Relaxed structures: Ta3FeCo7Sn

Hydrostatic pressure was applied to Ta3FeCo7Sn. The atoms and the lattice relaxed at each pressure.

Ta3FeCo7Sn (R3m), at 3 GPa, spin-polarized, relaxed in PBEsol (VASP):
{"group": "R3m", "cell": {"a": 4.728, "c": 22.846}, "sites": [["Co", "3a", 0, 0, 0.3102], ["Co", "9b", 0.0031, 0.5016, 0.0634], ["Co", "9b", 0.168, 0.336, 0.8921], ["Fe", "3a", 0, 0, 0.8109], ["Sn", "3a", 0, 0, 0.6257], ["Ta", "3a", 0, 0, 0.1228], ["Ta", "3a", 0, 0, 0.4985], ["Ta", "3a", 0, 0, 0.9991]]}

Ta3FeCo7Sn (R3m), at 6 GPa, spin-polarized, relaxed in PBEsol (VASP):
{"group": "R3m", "cell": {"a": 4.708, "c": 22.773}, "sites": [["Co", "3a", 0, 0, 0.6898], ["Co", "9b", 0.0026, 0.5013, 0.4412], ["Co", "9b", 0.1681, 0.3363, 0.2701], ["Fe", "3a", 0, 0, 0.1892], ["Sn", "3a", 0, 0, 0.3744], ["Ta", "3a", 0, 0, 0.0009], ["Ta", "3a", 0, 0, 0.5014], ["Ta", "3a", 0, 0, 0.8771]]}

Ta3FeCo7Sn (R3m), at 12 GPa, spin-polarized, relaxed in PBEsol (VASP):
{"group": "R3m", "cell": {"a": 4.67, "c": 22.643}, "sites": [["Co", "3a", 0, 0, 0.6898], ["Co", "9b", 0.0025, 0.5012, 0.441], ["Co", "9b", 0.168, 0.3359, 0.2703], ["Fe", "3a", 0, 0, 0.1892], ["Sn", "3a", 0, 0, 0.3746], ["Ta", "3a", 0, 0, 0.0009], ["Ta", "3a", 0, 0, 0.5013], ["Ta", "3a", 0, 0, 0.8771]]}
